Relaxed structures from a DFT study of the ligand transfer F* + NbCl5 → Cl* + NbFCl4, which hands Cl to a top Al atom (originally bonded to 3 O and 3 F) on fluorinated α-Al2O3(0001), with 15.3 F per nm²

They can include metastable forms and reference structures, such as a clean host or a free molecule. Learned potentials proposed many of the starting structures, and made any amorphous part.

A slab (Al42Cl5F42NbO42), relaxed in r2SCAN+rVV10 with the first 28 atoms held:
132
Lattice="12.5758 0 0 -6.2879 10.891 0 0 0 25" pbc="T T F"
F 10.91 0.639 6
F 1.387 1.123 6.001
F 3.873 1.349 6.001
F 6.419 2.195 6.001
F 9.472 2.679 6
F -0.618 2.905 6
F 1.928 3.751 6
F 4.981 4.235 6
F 7.466 4.461 6
F -2.563 5.307 6
F 0.489 5.791 6
F 2.975 6.017 6
F 5.521 6.863 6
F -4.002 7.347 6
F -1.516 7.573 6
F 1.03 8.419 6.001
F 4.082 8.903 6
F 6.568 9.129 6
F -3.462 9.975 6
F -0.409 10.459 6
F 2.077 10.684 6
Al 5.391 1.038 6.824
Al 0.899 2.593 6.824
Al 8.984 4.149 6.824
Al 4.492 5.705 6.824
Al 0.001 7.261 6.824
Al -4.491 8.817 6.824
Al 3.594 10.373 6.824
Al 2.696 0.519 7.153
Al 10.78 2.075 7.153
Al 6.289 3.631 7.153
Al 1.797 5.187 7.153
Al -2.694 6.742 7.153
Al 5.39 8.298 7.153
Al 0.899 9.854 7.153
O 4.28 0.076 8.066
O 6.779 0.556 8.066
O 9.605 0.924 8.066
O -0.212 1.632 8.066
O 2.287 2.112 8.065
O 5.114 2.48 8.065
O 7.873 3.188 8.065
O 10.372 3.668 8.066
O 0.622 4.036 8.066
O 3.381 4.744 8.065
O 5.88 5.224 8.066
O 8.707 5.591 8.066
O -1.109 6.299 8.066
O 1.389 6.78 8.066
O 4.215 7.147 8.066
O 6.975 7.856 8.066
O -3.103 8.335 8.065
O -0.276 8.703 8.066
O 2.483 9.411 8.066
O 4.981 9.891 8.066
O -4.768 10.259 8.066
Al 0 0 8.881
Al 8.085 1.556 8.88
Al 3.594 3.113 8.879
Al -0.897 4.667 8.881
Al 7.187 6.223 8.881
Al 2.695 7.78 8.882
Al -1.796 9.335 8.881
Al 5.391 1.037 9.426
Al 0.899 2.594 9.425
Al 8.984 4.15 9.426
Al 4.492 5.706 9.426
Al 0.001 7.261 9.426
Al -4.491 8.816 9.425
Al 3.594 10.372 9.426
O 8.361 0.113 10.243
O 11.189 0.483 10.242
O 1.113 0.962 10.241
O 3.87 1.669 10.239
O 6.698 2.038 10.241
O 9.197 2.517 10.242
O -0.621 3.225 10.241
O 2.206 3.594 10.242
O 4.706 4.074 10.24
O 7.464 4.78 10.241
O -2.285 5.15 10.242
O 0.215 5.629 10.243
O 2.972 6.336 10.243
O 5.799 6.706 10.242
O 8.298 7.184 10.241
O -1.519 7.891 10.242
O 1.308 8.262 10.243
O 3.807 8.741 10.243
O 6.565 9.448 10.241
O -3.183 9.817 10.239
O -0.683 10.296 10.242
Al 2.696 0.518 11.156
Al 10.78 2.075 11.162
Al 6.29 3.632 11.161
Al 1.797 5.186 11.165
Al -2.695 6.741 11.163
Al 5.391 8.299 11.164
Al 0.899 9.854 11.164
Al 0.002 0 11.476
Al 8.086 1.556 11.476
Al 3.595 3.113 11.473
Al -0.898 4.668 11.477
Al 7.187 6.224 11.477
Al 2.696 7.779 11.478
Al -1.796 9.333 11.478
F 7.056 0.402 12.312
F 9.6 1.243 12.31
F -0.485 1.47 12.309
F 2.571 1.956 12.313
F 5.11 2.798 12.305
F 7.599 3.024 12.311
F -1.926 3.512 12.311
F 0.617 4.352 12.312
F 3.108 4.578 12.312
F 6.158 5.068 12.31
F 8.701 5.908 12.31
F -1.384 6.136 12.312
F 1.667 6.624 12.312
F 4.211 7.467 12.312
F 6.702 7.693 12.311
F -2.828 8.179 12.306
F -0.282 9.023 12.313
F 2.209 9.248 12.312
F 5.262 9.738 12.312
F -4.769 10.577 12.305
F -2.28 10.808 12.301
Cl 5.008 1.184 15.106
Cl 1.033 1.361 15.192
Cl -3.38 9.603 15.258
Nb 3.025 0.852 16.166
Cl 3.134 3.01 17.019
Cl -3.251 10.879 18.262

A slab (Al42Cl5F42NbO42), relaxed in r2SCAN+rVV10 with the first 28 atoms held:
132
Lattice="12.5758 0 0 -6.2879 10.891 0 0 0 25" pbc="T T F"
F 10.91 0.639 6
F 1.387 1.123 6.001
F 3.873 1.349 6.001
F 6.419 2.195 6.001
F 9.472 2.679 6
F -0.618 2.905 6
F 1.928 3.751 6
F 4.981 4.235 6
F 7.466 4.461 6
F -2.563 5.307 6
F 0.489 5.791 6
F 2.975 6.017 6
F 5.521 6.863 6
F -4.002 7.347 6
F -1.516 7.573 6
F 1.03 8.419 6.001
F 4.082 8.903 6
F 6.568 9.129 6
F -3.462 9.975 6
F -0.409 10.459 6
F 2.077 10.684 6
Al 5.391 1.038 6.824
Al 0.899 2.593 6.824
Al 8.984 4.149 6.824
Al 4.492 5.705 6.824
Al 0.001 7.261 6.824
Al -4.491 8.817 6.824
Al 3.594 10.373 6.824
Al 2.696 0.519 7.153
Al 10.78 2.075 7.153
Al 6.289 3.63 7.153
Al 1.797 5.186 7.153
Al -2.694 6.742 7.153
Al 5.39 8.298 7.153
Al 0.899 9.854 7.153
O 4.28 0.076 8.066
O 6.778 0.556 8.066
O 9.605 0.924 8.066
O -0.212 1.632 8.066
O 2.287 2.112 8.066
O 5.113 2.48 8.066
O 7.873 3.188 8.066
O 10.371 3.668 8.066
O 0.622 4.036 8.066
O 3.381 4.744 8.066
O 5.88 5.224 8.065
O 8.707 5.592 8.066
O -1.11 6.3 8.066
O 1.388 6.779 8.066
O 4.215 7.148 8.066
O 6.975 7.856 8.066
O -3.103 8.336 8.066
O -0.276 8.703 8.066
O 2.483 9.412 8.066
O 4.982 9.892 8.065
O -4.768 10.259 8.066
Al 0.001 0 8.881
Al 8.084 1.557 8.882
Al 3.594 3.112 8.882
Al -0.897 4.668 8.881
Al 7.187 6.223 8.881
Al 2.695 7.78 8.881
Al -1.796 9.335 8.881
Al 5.39 1.038 9.426
Al 0.899 2.594 9.426
Al 8.984 4.149 9.426
Al 4.491 5.704 9.425
Al 0.001 7.261 9.426
Al -4.489 8.817 9.425
Al 3.593 10.374 9.424
O 8.362 0.113 10.242
O 11.188 0.481 10.244
O 1.113 0.961 10.241
O 3.87 1.669 10.242
O 6.697 2.038 10.242
O 9.197 2.517 10.242
O -0.621 3.225 10.241
O 2.206 3.594 10.242
O 4.705 4.073 10.242
O 7.464 4.781 10.242
O -2.286 5.151 10.242
O 0.215 5.629 10.243
O 2.972 6.337 10.242
O 5.799 6.705 10.239
O 8.298 7.185 10.243
O -1.519 7.892 10.241
O 1.308 8.262 10.241
O 3.807 8.742 10.24
O 6.564 9.449 10.239
O -3.183 9.818 10.241
O -0.684 10.297 10.241
Al 5.389 8.297 11.147
Al 2.697 0.518 11.164
Al 10.78 2.076 11.163
Al 6.289 3.63 11.163
Al 1.798 5.187 11.165
Al -2.694 6.743 11.163
Al 0.899 9.855 11.162
Al 0.002 0.004 11.476
Al 8.086 1.556 11.478
Al 3.594 3.111 11.478
Al -0.897 4.669 11.477
Al 7.187 6.223 11.478
Al 2.695 7.78 11.478
Al -1.795 9.336 11.476
F 7.057 0.401 12.311
F 9.601 1.242 12.311
F -0.483 1.475 12.305
F 2.564 1.956 12.311
F 5.109 2.798 12.311
F 7.599 3.025 12.311
F -1.927 3.514 12.31
F 0.617 4.354 12.311
F 3.109 4.58 12.311
F 6.156 5.069 12.307
F 8.701 5.913 12.313
F -1.383 6.137 12.311
F 1.668 6.625 12.313
F 4.215 7.466 12.303
F 6.7 7.699 12.304
F -2.823 8.181 12.308
F -0.281 9.022 12.309
F 2.211 9.25 12.307
F 5.267 9.731 12.315
F -4.771 10.573 12.307
F -2.281 10.803 12.311
Cl -4.437 8.542 15.137
Cl 12.486 0.146 15.299
Cl 5.663 6.564 15.264
Cl 3.718 9.068 15.269
Nb 5.947 8.793 15.805
Cl 6.012 8.771 18.039

A slab (Al42Cl5F42NbO42), relaxed in r2SCAN+rVV10 with the first 28 atoms held:
132
Lattice="12.5758 0 0 -6.2879 10.891 0 0 0 25" pbc="T T F"
F 10.91 0.639 6
F 1.387 1.123 6.001
F 3.873 1.349 6.001
F 6.419 2.195 6.001
F 9.472 2.679 6
F -0.618 2.905 6
F 1.928 3.751 6
F 4.981 4.235 6
F 7.466 4.461 6
F -2.563 5.307 6
F 0.489 5.791 6
F 2.975 6.017 6
F 5.521 6.863 6
F -4.002 7.347 6
F -1.516 7.573 6
F 1.03 8.419 6.001
F 4.082 8.903 6
F 6.568 9.129 6
F -3.462 9.975 6
F -0.409 10.459 6
F 2.077 10.684 6
Al 5.391 1.038 6.824
Al 0.899 2.593 6.824
Al 8.984 4.149 6.824
Al 4.492 5.705 6.824
Al 0.001 7.261 6.824
Al -4.491 8.817 6.824
Al 3.594 10.373 6.824
Al 2.696 0.519 7.153
Al 10.78 2.074 7.152
Al 6.289 3.631 7.153
Al 1.798 5.186 7.153
Al -2.694 6.742 7.153
Al 5.391 8.298 7.153
Al 0.899 9.854 7.153
O 4.28 0.076 8.066
O 6.779 0.556 8.066
O 9.605 0.924 8.065
O -0.211 1.632 8.066
O 2.287 2.112 8.066
O 5.114 2.48 8.066
O 7.873 3.188 8.066
O 10.371 3.668 8.065
O 0.622 4.036 8.065
O 3.382 4.744 8.066
O 5.88 5.224 8.066
O 8.706 5.592 8.066
O -1.11 6.3 8.065
O 1.389 6.779 8.066
O 4.215 7.147 8.066
O 6.975 7.856 8.066
O -3.103 8.335 8.066
O -0.276 8.703 8.066
O 2.483 9.411 8.066
O 4.981 9.891 8.066
O -4.768 10.259 8.066
Al 0.001 0 8.883
Al 8.086 1.557 8.88
Al 3.594 3.112 8.882
Al -0.897 4.668 8.879
Al 7.187 6.224 8.882
Al 2.696 7.779 8.88
Al -1.796 9.335 8.881
Al 5.391 1.037 9.426
Al 0.9 2.593 9.425
Al 8.983 4.15 9.425
Al 4.492 5.704 9.426
Al 0.001 7.261 9.425
Al -4.491 8.817 9.426
Al 3.594 10.372 9.425
O 8.363 0.112 10.243
O 11.188 0.482 10.241
O 1.112 0.961 10.242
O 3.87 1.669 10.241
O 6.697 2.038 10.243
O 9.196 2.516 10.239
O -0.621 3.226 10.239
O 2.205 3.594 10.242
O 4.706 4.073 10.243
O 7.463 4.78 10.243
O -2.285 5.152 10.24
O 0.215 5.629 10.242
O 2.972 6.335 10.242
O 5.799 6.706 10.242
O 8.298 7.185 10.243
O -1.519 7.892 10.242
O 1.307 8.261 10.241
O 3.807 8.739 10.24
O 6.565 9.448 10.242
O -3.183 9.817 10.24
O -0.682 10.296 10.241
Al 2.696 0.518 11.162
Al 10.781 2.076 11.155
Al 6.289 3.631 11.165
Al 1.797 5.185 11.163
Al -2.694 6.743 11.164
Al 5.39 8.298 11.163
Al 0.899 9.853 11.162
Al 0.002 -0.001 11.481
Al 8.085 1.556 11.476
Al 3.594 3.111 11.477
Al -0.898 4.67 11.473
Al 7.187 6.224 11.479
Al 2.696 7.776 11.474
Al -1.795 9.336 11.476
F 7.062 0.399 12.315
F 9.602 1.247 12.311
F -0.486 1.473 12.307
F 2.564 1.956 12.31
F 5.109 2.798 12.311
F 7.601 3.024 12.312
F -1.934 3.516 12.299
F 0.614 4.353 12.312
F 3.106 4.579 12.312
F 6.159 5.069 12.312
F 8.702 5.91 12.312
F -1.384 6.136 12.311
F 1.666 6.623 12.311
F 4.209 7.466 12.311
F 6.7 7.693 12.312
F -2.824 8.181 12.311
F -0.28 9.021 12.31
F 2.209 9.244 12.308
F 5.252 9.737 12.306
F -4.768 10.572 12.305
F -2.278 10.806 12.307
Cl 3.185 10.377 15.082
Cl -1.064 2.88 15.319
Cl -6.173 10.743 15.293
Nb 10.832 0.906 16.22
Cl 8.966 1.965 17.112
Cl 11.533 0.338 18.303
